Relaxed structures: I41md NbAs(001) on Fm-3m MgO(100)

4 cells of NbAs(001) on 5 of MgO(100), with [100] along [01-3]; the film is strained by −4.2% and −4.2% in the plane and +4.7% along its normal. The learned potential PET-MAD placed the film on the substrate, for up to three pairs of terminations. DFT then relaxed up to 6 Å on each side of the interface, with the rest of the substrate held and the rest of the film rigid, and the same atoms of each slab alone.

The interface (16 As, 45 Mg, 16 Nb and 45 O atoms), relaxed in r2SCAN+rVV10:
122
Lattice="2.9591 5.9181 0 -5.9181 2.9591 0 0 0 43.2" pbc="T T F"
O -1.482 1.479 6.883
Mg -2.962 2.959 6.899
Mg -0.003 2.959 6.899
O -4.441 4.438 6.883
O -1.482 4.438 6.883
O 1.477 4.438 6.883
Mg -2.962 5.918 6.899
Mg -0.003 5.918 6.899
Mg 2.956 5.918 6.899
O -1.482 7.397 6.883
Mg -1.482 1.479 8.987
O -2.962 2.958 9.006
O -0.003 2.959 9.006
Mg -4.441 4.439 8.987
Mg -1.482 4.439 8.987
Mg 1.477 4.439 8.987
O -2.962 5.918 9.006
O -0.003 5.918 9.006
O 2.956 5.918 9.006
Mg -1.482 7.397 8.987
O -1.481 1.479 11.099
Mg -2.961 2.959 11.082
Mg -0.002 2.959 11.082
O -4.44 4.438 11.099
O -1.481 4.438 11.099
O 1.478 4.438 11.099
Mg -2.961 5.918 11.082
Mg -0.002 5.918 11.082
Mg 2.957 5.918 11.082
O -1.481 7.397 11.099
O 0 0 13.182
Mg -1.48 1.48 13.182
O -2.959 2.959 13.182
O 0 2.959 13.182
Mg -4.439 4.439 13.182
Mg -1.48 4.439 13.182
Mg 1.48 4.439 13.182
O -2.959 5.918 13.182
O 0 5.918 13.182
Mg -1.48 7.398 13.182
Mg 0 0 15.274
O -1.48 1.48 15.274
Mg -2.959 2.959 15.274
Mg 0 2.959 15.274
O -4.439 4.439 15.274
O -1.48 4.439 15.274
O 1.48 4.439 15.274
Mg -2.959 5.918 15.274
Mg 0 5.918 15.274
O -1.48 7.398 15.274
O 0 0 17.367
Mg -1.48 1.48 17.367
O -2.959 2.959 17.367
O 0 2.959 17.367
Mg -4.439 4.439 17.367
Mg -1.48 4.439 17.367
Mg 1.48 4.439 17.367
O -2.959 5.918 17.367
O 0 5.918 17.367
Mg -1.48 7.398 17.367
O -1.477 1.476 19.469
Mg -5.914 2.962 19.466
Mg -2.955 2.956 19.466
Mg 0.001 2.959 19.473
O -4.434 4.441 19.469
O -1.482 4.437 19.469
O 1.478 4.443 19.469
Mg -2.961 5.922 19.466
Mg -0.002 5.916 19.466
O -1.478 7.398 19.459
Mg -1.478 7.398 21.547
Mg -1.469 1.463 21.576
O -2.955 2.939 21.564
O -5.899 2.961 21.566
O 0.002 2.96 21.572
Mg -4.421 4.448 21.575
Mg -1.494 4.431 21.576
Mg 1.472 4.456 21.576
O -2.959 5.939 21.564
O -0.016 5.918 21.567
O -1.44 1.428 23.684
Mg -2.919 2.901 23.662
Mg -5.86 3.002 23.669
Mg 0.002 2.96 23.669
O -1.525 4.401 23.671
O -4.388 4.479 23.67
O 1.445 4.491 23.684
Mg -0.053 5.876 23.671
Mg -2.995 5.979 23.663
O -1.477 7.399 23.679
Nb -1.474 7.4 26.003
Nb -2.953 4.441 26.077
Nb 1.486 5.924 26.151
Nb 0.004 2.96 26.708
As -2.33 2.211 27.126
As -5.112 3.6 27.127
As -0.793 5.281 27.124
As -3.58 6.673 27.125
Nb -1.471 3.7 29.146
Nb -4.431 5.18 29.147
Nb 0.001 6.665 29.167
Nb -2.945 8.133 29.168
As -0.731 1.48 30.244
As -3.691 2.96 30.235
As 0.746 4.441 30.245
As -2.211 5.92 30.235
Nb -2.212 2.221 32.24
Nb -5.171 3.7 32.24
Nb -0.732 5.18 32.24
Nb -3.691 6.66 32.24
As 0.007 2.96 33.306
As -2.952 4.44 33.306
As 1.486 5.92 33.306
As -1.473 7.399 33.306
Nb -0.735 1.485 35.303
Nb -3.695 2.965 35.303
Nb 0.744 4.444 35.303
Nb -2.215 5.924 35.303
As -1.478 3.704 36.365
As -4.437 5.183 36.365
As 0.002 6.663 36.365
As -2.957 8.143 36.365

The strained slab of I41md NbAs(001) alone (16 As and 16 Nb atoms), relaxed in r2SCAN+rVV10:
32
Lattice="2.9591 5.9181 0 -5.9181 2.9591 0 0 0 24" pbc="T T F"
Nb 0.014 2.962 6.877
Nb -2.945 4.441 6.877
Nb 1.494 5.921 6.877
Nb -1.465 7.4 6.877
As -2.205 2.222 7.845
As -5.164 3.701 7.845
As -0.726 5.181 7.845
As -3.685 6.66 7.845
Nb -1.466 3.701 9.838
Nb -4.425 5.181 9.838
Nb 0.014 6.66 9.838
Nb -2.945 8.14 9.838
As -0.726 1.482 10.919
As -3.685 2.962 10.919
As 0.753 4.441 10.919
As -2.206 5.92 10.919
Nb -2.206 2.221 12.914
Nb -5.165 3.701 12.914
Nb -0.726 5.18 12.914
Nb -3.685 6.66 12.914
As 0.012 2.961 13.979
As -2.947 4.44 13.979
As 1.492 5.92 13.979
As -1.467 7.399 13.979
Nb -0.73 1.485 15.976
Nb -3.689 2.965 15.976
Nb 0.75 4.444 15.976
Nb -2.209 5.924 15.976
As -1.472 3.704 17.038
As -4.431 5.184 17.038
As 0.008 6.663 17.038
As -2.952 8.143 17.038
